Relaxed surfaces of BiScO4 (Pca21)

Miller indices refer to the conventional cell with roughly a = 5.6 Å, b = 5.8 Å, c = 9.9 Å. A slab's termination, or an adsorbate's site, needn't be the most stable one. Unless it was free, the lattice is the bulk crystal's, which may come from another functional.

A (110) slab (12 Bi, 48 O and 12 Sc atoms), relaxed in r2SCAN:
72
Lattice="8.0875 0 0 0 9.8888 0 0 0 27.8153" pbc="T T F"
O 1.487 2.325 7.444
O 7.298 9.714 7.602
Bi 3.354 1.308 7.899
O 6.606 2.616 8.506
Bi 0.103 1.337 8.629
O 4.479 9.479 8.604
O 1.925 0.144 8.937
Sc 6.353 8.672 9.1
O 7.72 7.282 9.321
O 3.733 2.632 9.435
O 1.542 5.107 9.555
Sc 5.567 3.469 9.945
Sc 3.124 8.718 10.024
O 4.869 7.592 10.223
O 7.216 0.195 10.256
O 0.687 2.318 10.525
Sc 2.38 3.669 10.697
O 6.718 5.033 10.686
O 4.132 4.782 10.827
Bi 0.427 6.206 10.87
O 1.924 7.631 11.248
O 5.763 2.331 11.603
O 3.429 9.788 11.639
Bi 5.286 6.224 11.734
Bi 7.638 1.277 11.977
O 1.321 4.806 12.167
O 7.097 7.209 12.259
O 2.851 2.647 12.53
Bi 4.369 1.287 12.838
O 0.677 9.72 12.87
O 6.127 0.138 13
Sc 2.36 8.578 13.067
O 4.058 7.255 13.178
O 7.893 2.633 13.499
O 5.54 5.042 13.514
Sc 1.606 3.647 13.851
Sc 7.335 8.591 13.964
O 3.401 0.098 14.301
O 1.048 7.577 14.316
O 4.884 2.31 14.638
Sc 6.581 3.634 14.749
O 2.814 5.082 14.816
O 0.177 4.776 14.945
Bi 4.572 6.231 14.978
O 6.09 7.591 15.286
O 1.844 2.265 15.557
O 7.62 9.75 15.649
Bi 1.304 6.221 15.839
Bi 3.655 1.279 16.081
O 5.512 4.844 16.176
O 3.179 7.275 16.212
O 7.017 2.686 16.567
Bi 0.427 1.262 16.945
O 4.809 9.727 16.988
O 2.223 0.089 17.13
Sc 6.561 8.614 17.118
O 0.167 7.262 17.29
O 4.072 2.648 17.592
O 1.725 5.139 17.559
Sc 5.817 3.774 17.791
Sc 3.375 8.413 17.87
O 7.399 0.162 18.26
O 5.209 7.577 18.38
O 1.222 2.338 18.494
Sc 2.589 3.728 18.715
O 7.016 5.088 18.878
O 4.462 4.535 19.211
Bi 0.751 6.282 19.186
O 2.336 7.56 19.309
Bi 5.587 6.252 19.916
O 1.643 4.77 20.213
O 7.454 7.269 20.372

A (012) slab (12 Bi, 48 O and 12 Sc atoms), relaxed in r2SCAN with the first 24 atoms held:
72
Lattice="5.6172 0 0 0 15.2711 0 0 0 25.043" pbc="T T F"
O 2.937 4.374 11.218
O 5.489 12.009 11.218
O 1.821 0.743 11.327
O 0.988 8.378 11.327
O 4.629 1.558 12.02
Sc 4.76 3.673 11.955
Bi 4.837 7.357 11.967
O 3.796 9.194 12.02
Sc 3.666 11.308 11.955
Bi 3.588 14.993 11.967
O 0.129 5.514 12.186
O 2.68 13.149 12.186
O 2.982 6.799 12.855
O 5.444 14.434 12.855
O 0.905 3.133 12.989
Sc 1.951 4.9 12.997
O 1.904 10.768 12.989
Sc 0.857 12.535 12.997
Bi 0.78 1.091 13.13
Bi 2.029 8.727 13.13
O 3.713 3.966 13.697
O 4.713 11.602 13.697
O 2.635 0.305 13.825
O 0.173 7.941 13.825
O 3.047 0.01 7.514
O 5.379 7.646 7.514
O 0.974 3.811 7.567
O 1.835 11.446 7.567
O 3.785 4.681 8.081
O 4.641 12.317 8.081
O 0.096 1.037 8.241
Sc 3.811 6.856 8.205
O 2.713 8.672 8.241
Sc 4.614 14.491 8.205
Bi 4.909 2.909 8.344
Bi 3.517 10.545 8.344
Sc 2.012 0.404 9.073
O 1.922 6.299 9.123
Sc 0.797 8.04 9.073
O 0.887 13.934 9.123
O 3.055 2.361 9.178
O 5.37 9.997 9.178
Bi 2.048 4.286 9.342
Bi 0.761 11.921 9.342
O 4.72 7.092 9.947
O 3.705 14.728 9.947
O 0.194 3.488 10.116
O 2.615 11.124 10.116
O 5.521 1.186 14.987
O 1.868 5.24 15.028
O 2.905 8.821 14.987
O 0.941 12.876 15.028
Sc 3.726 0.517 15.837
Bi 3.581 4.117 15.765
O 4.625 5.981 15.822
Sc 4.7 8.152 15.837
Bi 4.845 11.752 15.765
O 3.801 13.617 15.822
O 2.648 2.312 15.964
O 0.161 9.947 15.964
Bi 0.844 5.534 16.744
Bi 1.965 13.169 16.744
Sc 0.739 1.623 16.783
O 5.442 3.649 16.796
Sc 2.07 9.258 16.783
O 2.984 11.285 16.796
O 0.838 7.552 16.977
O 1.971 15.188 16.977
O 4.769 0.884 17.412
O 3.657 8.519 17.412
O 2.52 4.716 17.582
O 0.288 12.351 17.582

A (012) slab (20 Bi, 80 O and 20 Sc atoms), relaxed in r2SCAN with the first 48 atoms held:
120
Lattice="5.6172 0 0 0 15.2711 0 0 0 32.5785" pbc="T T F"
O 2.982 6.799 12.855
O 5.444 14.434 12.855
O 0.905 3.133 12.989
Sc 1.951 4.9 12.997
O 1.904 10.768 12.989
Sc 0.857 12.535 12.997
Bi 0.78 1.091 13.13
Bi 2.029 8.727 13.13
O 3.713 3.966 13.697
O 4.713 11.602 13.697
O 2.635 0.305 13.825
O 0.173 7.941 13.825
O 5.489 1.172 14.985
O 2.937 8.808 14.985
O 1.821 5.176 15.094
O 0.988 12.812 15.094
Sc 3.666 0.471 15.722
Bi 3.588 4.156 15.735
Sc 4.76 8.107 15.722
Bi 4.837 11.791 15.735
O 4.629 5.992 15.787
O 3.796 13.628 15.787
O 2.68 2.312 15.954
O 0.129 9.947 15.954
O 5.444 3.597 16.623
O 2.982 11.232 16.623
Sc 0.857 1.698 16.765
O 0.905 7.567 16.756
Sc 1.951 9.333 16.765
O 1.904 15.202 16.756
Bi 0.78 5.525 16.898
Bi 2.029 13.16 16.898
O 4.713 0.765 17.464
O 3.713 8.4 17.464
O 2.635 4.739 17.593
O 0.173 12.374 17.593
O 5.489 5.606 18.753
O 2.937 13.241 18.753
O 0.988 1.975 18.862
O 1.821 9.61 18.862
Bi 4.837 0.954 19.502
Sc 3.666 4.905 19.49
Bi 3.588 8.59 19.502
Sc 4.76 12.54 19.49
O 3.796 2.79 19.555
O 4.629 10.426 19.555
O 2.68 6.746 19.722
O 0.129 14.381 19.722
O 5.371 7.632 7.509
O 3.055 15.267 7.509
O 0.961 3.792 7.564
O 1.848 11.428 7.564
O 3.78 4.668 8.076
O 4.646 12.303 8.076
Sc 3.81 6.841 8.215
Sc 4.616 14.476 8.215
O 0.091 1.028 8.255
O 2.718 8.663 8.255
Bi 4.901 2.899 8.359
Bi 3.525 10.534 8.359
Sc 2.011 0.394 9.057
O 1.912 6.288 9.099
Sc 0.797 8.029 9.057
O 0.897 13.924 9.099
O 3.044 2.348 9.172
O 5.382 9.984 9.172
Bi 2.038 4.277 9.329
Bi 0.77 11.913 9.329
O 4.726 7.083 9.957
O 3.7 14.718 9.957
O 0.187 3.492 10.126
O 2.621 11.128 10.126
O 2.944 4.396 11.183
O 5.482 12.031 11.183
O 1.81 0.719 11.31
O 0.998 8.354 11.31
O 4.625 1.561 12.017
Sc 4.755 3.677 11.988
Bi 4.856 7.363 11.977
O 3.801 9.196 12.017
Sc 3.67 11.312 11.988
Bi 3.569 14.998 11.977
O 0.129 5.506 12.219
O 2.679 13.142 12.219
O 2.979 0.399 20.366
O 5.447 8.034 20.366
O 1.895 4.374 20.515
Sc 0.846 6.137 20.491
O 0.913 12.009 20.515
Sc 1.963 13.773 20.491
Bi 2.008 2.326 20.655
Bi 0.801 9.962 20.655
O 4.682 5.207 21.271
O 3.743 12.842 21.271
O 0.169 1.529 21.376
O 2.639 9.164 21.376
O 2.888 2.414 22.514
O 0.945 6.482 22.543
O 5.538 10.049 22.514
O 1.863 14.117 22.543
Bi 4.851 5.371 23.315
Bi 3.575 13.007 23.315
Sc 4.689 1.77 23.385
O 3.816 7.241 23.37
Sc 3.737 9.405 23.385
O 4.609 14.877 23.37
O 0.155 3.559 23.505
O 2.653 11.194 23.505
Sc 2.058 2.879 24.309
O 2.982 4.903 24.321
Bi 1.969 6.789 24.257
Sc 0.751 10.514 24.309
O 5.444 12.538 24.321
Bi 0.84 14.424 24.257
O 0.834 1.169 24.511
O 1.975 8.804 24.511
O 3.646 2.146 24.95
O 4.78 9.782 24.95
O 0.301 5.973 25.116
O 2.508 13.608 25.116
